Relaxed surfaces of InLaTe2 (R-3m)

Miller indices refer to the conventional cell with roughly a = 4.6 Å, c = 23.4 Å. A slab's termination, or an adsorbate's site, needn't be the most stable one. Unless it was free, the lattice is the bulk crystal's, which may come from another functional.

A (10-14) slab (5 In, 5 La and 10 Te atoms), relaxed in r2SCAN+rVV10:
20
Lattice="4.5861 0 0 0 9.6074 0 0 0 29.0621" pbc="T T F"
Te 0 0.399 7.95
In 2.293 3.045 7.949
Te 0 5.561 7.926
La 2.293 7.751 8.073
La 0 0.507 11.156
In 0 5.334 11.159
Te 2.293 7.812 11.183
Te 2.293 2.778 11.251
Te 0 0.356 14.371
La 2.293 2.615 14.531
In 2.293 7.418 14.531
Te 0 4.873 14.692
Te 2.293 2.451 17.811
La 0 4.722 17.906
Te 2.293 7.025 17.879
In 0 9.503 17.904
La 2.293 7.086 20.989
In 2.293 2.184 21.113
Te 0 4.83 21.112
Te 0 9.275 21.136

A (0001) slab (4 In, 4 La and 8 Te atoms), relaxed in r2SCAN+rVV10:
16
Lattice="4.5861 0 0 0 7.9434 0 0 0 31.6723" pbc="T T F"
In 0 0.115 8.174
Te 2.293 6.67 9.936
Te 0 2.612 10.023
La 0 5.28 11.785
La 2.293 1.331 11.854
Te 2.293 4.016 13.657
Te 0 7.891 13.694
In 2.293 6.609 15.791
In 0 2.658 15.881
Te 2.293 1.377 17.979
Te 0 5.251 18.015
La 0 7.937 19.819
La 2.293 3.987 19.887
Te 2.293 6.655 21.649
Te 0 2.597 21.736
In 2.293 1.209 23.498

A (10-17) slab (12 In, 12 La and 24 Te atoms), relaxed in r2SCAN+rVV10:
48
Lattice="9.1722 0 0 -2.2931 12.2532 0 0 0 31.2299" pbc="T T F"
In 6.877 11.888 8.059
Te -0.054 9.735 8.592
Te 4.642 9.729 8.592
La 2.289 7.624 9.274
La 6.884 7.572 9.347
Te 0.04 5.45 9.727
Te 4.549 5.454 9.735
In 2.326 3.116 10.464
In 6.834 3.078 10.476
Te -0.003 0.599 11.161
Te 4.588 0.627 11.226
La 0.019 10.686 11.678
La 4.567 10.681 11.677
Te 2.291 8.442 12.272
Te 6.881 8.463 12.325
In 0.006 6.043 12.937
In 4.579 6.048 12.952
Te 6.884 3.587 13.725
Te 2.289 3.593 13.754
La -0.001 1.367 14.323
La 4.588 1.366 14.325
Te -0.007 11.413 14.813
Te 4.594 11.411 14.815
In 2.289 8.994 15.614
In 6.883 9.029 15.616
Te 0.007 6.61 16.416
Te 4.579 6.612 16.415
La 2.294 4.403 16.907
La 6.877 4.404 16.905
Te 0.004 2.176 17.476
Te 4.581 2.183 17.505
In -0.006 11.98 18.293
In 4.593 11.975 18.278
Te 2.291 9.56 18.904
Te 6.881 9.581 18.958
La -0.019 7.337 19.552
La 4.605 7.342 19.553
Te 6.878 5.143 20.004
Te 2.296 5.171 20.069
In -0.033 2.654 20.766
In 4.631 2.692 20.754
Te 2.254 0.32 21.502
Te 6.916 0.316 21.494
La 2.288 10.451 21.883
La 6.883 10.399 21.956
Te 0.054 8.288 22.638
Te 4.53 8.294 22.638
In 2.295 6.135 23.171

A (10-11) slab (8 In, 8 La and 16 Te atoms), relaxed in r2SCAN+rVV10:
32
Lattice="8.4421 0 0 2.4914 8.8274 0 0 0 31.3144" pbc="T T F"
In 2.897 8.733 7.933
Te 2.897 1.512 8.838
Te 4.162 6.031 8.82
La 5.332 3.274 9.856
La 6.636 7.647 9.898
Te 6.828 0.501 10.682
Te 8.005 4.843 10.714
In 1.307 2.041 11.639
In 2.549 6.404 11.629
Te 4.142 3.592 12.708
Te 5.391 8.013 12.731
La 5.543 0.82 13.688
La 6.781 5.232 13.684
Te 8.06 2.489 14.768
Te 9.311 6.904 14.75
In 2.483 4.066 15.658
In 3.745 8.472 15.657
Te 4.119 1.222 16.546
Te 5.36 5.633 16.564
La 6.636 2.891 17.626
La 7.89 7.306 17.63
Te 8.038 0.119 18.606
Te 9.28 4.525 18.583
In 2.43 1.669 19.676
In 3.679 6.134 19.685
Te 5.351 3.21 20.633
Te 6.666 7.695 20.601
La 8.034 4.891 21.416
La 6.848 0.437 21.458
Te 0.84 2.199 22.477
Te 2.066 6.507 22.494
In 3.331 3.805 23.381

A (20-25) slab (14 In, 14 La and 28 Te atoms), relaxed in r2SCAN+rVV10:
56
Lattice="9.1722 0 0 -2.2931 17.3451 0 0 0 28.4888" pbc="T T F"
In 0 0.39 7.851
Te 2.24 2.493 8.272
Te 6.933 2.493 8.274
La 4.586 4.546 8.89
La 0.001 4.622 8.91
Te 2.337 6.822 9.259
Te 6.835 6.821 9.255
In -0.003 9.424 9.722
In 4.589 9.371 9.724
Te 2.288 11.939 10.085
Te 6.884 11.947 10.095
La 4.578 14.05 10.665
La 0.009 14.056 10.667
Te 6.876 16.329 11.021
Te 2.297 16.287 11.084
In 2.315 1.537 11.372
In 6.857 1.535 11.374
Te 4.586 3.992 11.941
Te 0 3.999 11.956
La 2.295 6.234 12.405
La 6.877 6.237 12.403
Te 0.001 8.466 12.886
Te 4.586 8.467 12.897
In 2.293 11.042 13.203
In 6.88 11.048 13.201
Te 4.597 13.45 13.72
Te -0.011 13.452 13.722
La 2.294 15.648 14.242
La 6.878 15.675 14.247
Te 2.304 0.526 14.767
Te 6.868 0.528 14.768
In 0 2.936 15.285
In 4.585 2.93 15.288
Te 2.292 5.512 15.602
Te 6.88 5.511 15.591
La -0.002 7.743 16.084
La 4.588 7.741 16.086
Te 2.293 9.979 16.532
Te 6.879 9.986 16.548
In -0.022 12.441 17.116
In 4.608 12.442 17.115
Te 6.875 15.035 17.405
Te 2.297 14.994 17.468
La -0.009 17.267 17.822
La 4.595 17.273 17.823
Te 0.005 2.038 18.403
Te 4.581 2.031 18.393
In 2.296 4.554 18.767
In 6.877 4.607 18.765
Te -0.044 7.156 19.229
Te 4.63 7.156 19.233
La 2.293 9.356 19.578
La 6.879 9.431 19.598
Te 0.053 11.485 20.217
Te 4.533 11.485 20.215
In 2.294 13.587 20.638

A (01-12) slab (4 In, 4 La and 8 Te atoms), relaxed in r2SCAN+rVV10:
16
Lattice="4.5861 0 0 0 8.4421 0 0 0 30.6303" pbc="T T F"
Te 0 0.718 7.888
In 0 6.541 9.368
La 2.293 1.759 9.711
Te 2.293 7.563 11.477
Te 0 3.103 11.605
La 0 0.472 13.415
In 2.293 4.597 13.435
Te 2.293 1.79 15.229
Te 0 6.374 15.401
In 0 3.568 17.196
La 2.293 7.692 17.215
Te 2.293 5.062 19.025
Te 0 0.602 19.153
La 0 6.406 20.919
In 2.293 1.624 21.262
Te 2.293 7.447 22.743

A (12-38) slab (8 In, 8 La and 16 Te atoms), relaxed in r2SCAN+rVV10:
32
Lattice="9.6074 0 0 -4.3784 11.3162 0 0 0 27.592" pbc="T T F"
Te 5.988 5.991 7.937
In 3.594 4.313 8.99
Te 3.567 9.71 9.262
La 7.894 4.05 9.378
In 1.3 8.078 10.388
Te 0.543 2.167 10.453
Te 5.596 2.263 10.453
La 5.664 7.783 10.475
La 7.924 0.282 11.745
In 2.994 0.391 11.685
Te 3.393 6.006 11.78
Te -1.734 5.849 11.862
In 0.69 3.97 13.043
La 5.601 4.011 13.146
Te 1.248 9.732 13.141
Te 5.812 9.753 13.169
Te 3.307 2.139 14.423
La 3.519 7.881 14.446
Te 7.871 2.16 14.451
In -1.178 7.922 14.549
Te 1.246 6.043 15.73
La 5.574 0.294 15.847
Te 5.727 5.886 15.812
In 0.897 0.185 15.907
La 3.456 4.109 17.117
Te 3.524 9.63 17.139
Te -1.031 9.726 17.139
In 7.819 3.814 17.204
La 1.226 7.842 18.214
Te 5.553 2.182 18.33
In 5.525 7.579 18.602
Te 3.131 5.901 19.655

A (2 1 -3 10) slab (9 In, 9 La and 18 Te atoms), relaxed in r2SCAN+rVV10:
36
Lattice="9.6074 0 0 -2.1892 11.9346 0 0 0 26.9408" pbc="T T F"
Te 4.583 0.986 7.853
In 6.899 2.913 8.422
La 2.604 3.193 8.652
Te 0.38 5.376 8.948
Te 4.835 5.272 9.16
In 7.523 7.478 9.717
La 2.511 7.472 9.889
Te 0.305 9.641 10.274
Te 4.826 9.639 10.372
In 7.334 11.744 10.838
La 2.52 11.864 10.828
Te 7.029 2.139 11.576
Te 2.517 2.235 11.573
In 0.015 4.402 12.032
La 4.844 4.391 12.276
Te 2.497 6.574 12.922
Te 7.091 6.594 12.882
In 0 8.812 13.47
La 4.804 8.812 13.47
Te 7.11 11.049 14.019
Te 2.517 11.029 14.059
La 6.952 1.297 14.664
In 2.175 1.287 14.908
Te -0.328 3.453 15.368
Te 4.768 3.55 15.365
La 7.088 5.759 16.113
In 2.274 5.879 16.103
Te 4.782 7.984 16.569
Te -0.305 7.982 16.667
La 7.097 10.151 17.051
In 2.084 10.145 17.224
Te 6.962 0.417 17.781
Te 1.809 0.312 17.993
La -0.415 2.496 18.289
In 4.898 2.775 18.518
Te 7.214 4.703 19.088

A (31-45) slab (20 In, 20 La and 40 Te atoms), relaxed in r2SCAN+rVV10:
80
Lattice="16.5354 0 0 -3.8159 16.4474 0 0 0 26.3775" pbc="T T F"
In 12.651 16.071 7.893
Te 11.969 5.784 7.982
Te 10.196 14.143 8.086
La 9.617 3.893 8.602
Te 5.224 10.42 8.648
La 7.73 12.23 8.604
Te 7.076 2.05 8.698
In 2.567 7.778 8.988
In 0.789 16.212 8.988
Te 0.044 5.695 9.174
Te -1.963 13.969 9.173
La 13.997 3.928 9.479
La 12.09 12.068 9.575
Te 9.565 10.05 9.742
Te 11.527 1.804 9.815
In 6.885 8.062 9.847
In 5.014 16.22 9.945
Te 4.371 5.514 10.215
Te 2.426 13.801 10.225
La 1.886 3.639 10.632
Te 15.919 1.542 10.686
In 11.492 7.311 10.733
La -0.045 11.893 10.663
Te 14.039 9.824 10.754
In 9.559 15.603 10.961
Te 8.945 5.21 11.303
Te 7.044 13.452 11.33
La 6.298 3.319 11.493
La 4.383 11.581 11.467
Te 3.817 1.284 11.82
Te 1.88 9.567 11.797
In -0.62 7.2 11.942
In -2.541 15.428 12.072
Te 13.369 5.001 12.34
Te 11.441 13.228 12.391
La 10.828 3.04 12.723
La 8.908 11.239 12.706
Te 6.33 9.252 12.836
Te 8.271 1.041 12.883
In 3.803 6.992 13.171
In 1.921 15.22 13.207
Te 1.269 4.723 13.494
Te -0.606 12.96 13.541
La 15.247 2.725 13.655
La 13.351 10.973 13.671
Te 12.706 0.764 14.037
Te 10.818 8.984 13.986
In 8.265 6.784 14.306
In 6.344 15.012 14.436
Te 5.723 4.481 14.557
Te 3.844 12.645 14.58
La 3.242 2.446 14.885
La 1.341 10.631 14.91
Te -1.32 8.76 15.048
Te 0.595 0.555 15.074
In 12.701 6.609 15.416
Te 8.22 12.388 15.623
In 10.767 14.901 15.645
La 7.654 2.125 15.746
Te 10.157 4.223 15.692
La 5.769 10.319 15.715
Te 5.169 0.251 16.162
Te 3.298 8.411 16.152
In 0.71 5.992 16.432
In -1.161 14.15 16.531
Te 14.548 3.961 16.562
Te 12.694 12.162 16.636
La 10.17 10.144 16.802
La 12.078 1.837 16.898
Te 9.496 0.069 17.203
Te 7.687 8.243 17.204
In 4.934 6 17.389
In 3.157 14.434 17.39
Te 2.464 3.714 17.679
Te 0.5 11.792 17.729
La -0.078 1.871 17.775
La -2.006 9.982 17.773
Te 12.063 8.069 18.292
Te 10.291 16.428 18.395
In 9.608 6.141 18.484

A (1 0 -1 10) slab (7 In, 7 La and 14 Te atoms), relaxed in r2SCAN+rVV10:
28
Lattice="4.5861 0 0 0 15.4767 0 0 0 29.7814" pbc="T T F"
Te 0 2.813 7.871
La 2.293 0.917 8.903
In 0 8.717 9.103
Te 0 14.294 9.769
Te 2.293 6.621 9.892
La 0 4.394 10.584
In 2.293 12.167 10.707
Te 2.293 2.37 11.673
Te 0 9.75 12.045
In 0 0.087 12.734
La 2.293 7.667 12.966
Te 0 5.544 13.637
Te 2.293 13.189 13.856
In 2.293 3.397 14.891
La 0 11.136 14.891
Te 2.293 9.082 15.925
Te 0 1.251 16.144
La 2.293 14.605 16.816
In 0 6.708 17.048
Te 0 12.521 17.737
Te 2.293 4.425 18.108
In 2.293 10.104 19.075
La 0 2.401 19.198
Te 2.293 0.174 19.889
Te 0 7.978 20.013
In 0 13.555 20.678
La 2.293 5.878 20.878
Te 0 3.982 21.91

A (21-34) slab (7 In, 7 La and 14 Te atoms), relaxed in r2SCAN+rVV10:
28
Lattice="8.4421 0 0 2.4914 11.8752 0 0 0 24.4519" pbc="T T F"
Te 2.923 8.199 7.846
Te 5.456 2.508 7.896
In 9.819 11.217 7.964
La 4.237 5.369 8.098
In 8.113 3.514 9.18
Te 1.517 0.458 9.291
Te 6.778 6.593 9.348
La 5.29 9.482 9.479
In 9.809 7.706 10.642
La 4.119 1.733 10.654
Te 8.021 10.703 10.741
Te 2.874 4.736 10.775
Te 6.822 2.984 12.136
In 0 0 12.226
La 5.467 5.938 12.226
Te 4.111 8.892 12.316
Te 2.913 1.172 13.711
Te 8.06 7.139 13.677
In 1.125 4.169 13.81
La 6.815 10.142 13.798
La 5.643 2.394 14.973
Te 4.155 5.282 15.103
Te 9.417 11.418 15.16
In 2.82 8.361 15.272
La 6.697 6.506 16.354
In 1.115 0.658 16.488
Te 8.01 3.676 16.606
Te 5.477 9.367 16.556

A (31-42) slab (10 In, 10 La and 20 Te atoms), relaxed in r2SCAN+rVV10:
40
Lattice="8.4421 0 0 3.4594 15.7668 0 0 0 26.6371" pbc="T T F"
Te 9.02 5.365 7.821
In 5.064 11.55 8.493
La 3.051 3.724 8.603
Te 5.536 1.839 8.998
Te 7.56 9.786 8.977
In 8.202 0.126 9.524
La 9.988 7.802 9.509
Te 4.243 6.097 10.148
Te 6.322 13.907 10.085
In 7.219 4.323 10.334
La 8.843 12.099 10.669
Te 1.579 2.466 11.044
Te 3.09 10.31 10.981
La 4.212 0.609 11.583
In 6.065 8.627 11.627
Te 8.827 6.864 12.238
Te 10.308 14.601 12.17
In 4.844 12.815 12.705
La 2.868 4.907 12.825
Te 5.485 3.079 13.298
Te 7.662 11.081 13.339
La 10.28 9.252 13.812
In 8.303 1.345 13.932
Te 4.32 7.295 14.399
Te 6.299 15.326 14.467
In 7.082 5.532 15.01
La 8.936 13.551 15.054
Te 3.126 11.693 15.593
Te 1.615 3.85 15.656
La 4.304 2.06 15.968
In 5.928 9.837 16.303
Te 8.904 8.062 16.489
Te 6.825 0.252 16.552
La 3.16 6.358 17.128
In 4.945 14.034 17.113
Te 7.611 12.32 17.639
Te 5.588 4.374 17.66
La 10.097 10.435 18.034
In 8.084 2.61 18.144
Te 4.127 8.794 18.816
